Relaxed crystal structures

K2CuCl3 (Pnma), relaxed in r2SCAN:
{"group": "Pnma", "cell": {"a": 12.013, "b": 4.103, "c": 12.536}, "sites": [["K", "4c", 0.1739, 0.25, 0.4805], ["K", "4c", 0.5122, 0.25, 0.6749], ["Cu", "4c", 0.255, 0.25, 0.1977], ["Cl", "4c", 0.1353, 0.25, 0.0525], ["Cl", "4c", 0.4393, 0.25, 0.1398], ["Cl", "4c", 0.2752, 0.25, 0.7879]]}
